Relaxed crystal structures

Rb3Au2Br (P4/mmm), relaxed in r2SCAN:
{"group": "P4/mmm", "cell": {"a": 4.103, "c": 12.399}, "sites": [["Br", "1a", 0, 0, 0], ["Au", "2g", 0, 0, 0.3365], ["Rb", "2h", 0.5, 0.5, 0.1648], ["Rb", "1d", 0.5, 0.5, 0.5]]}
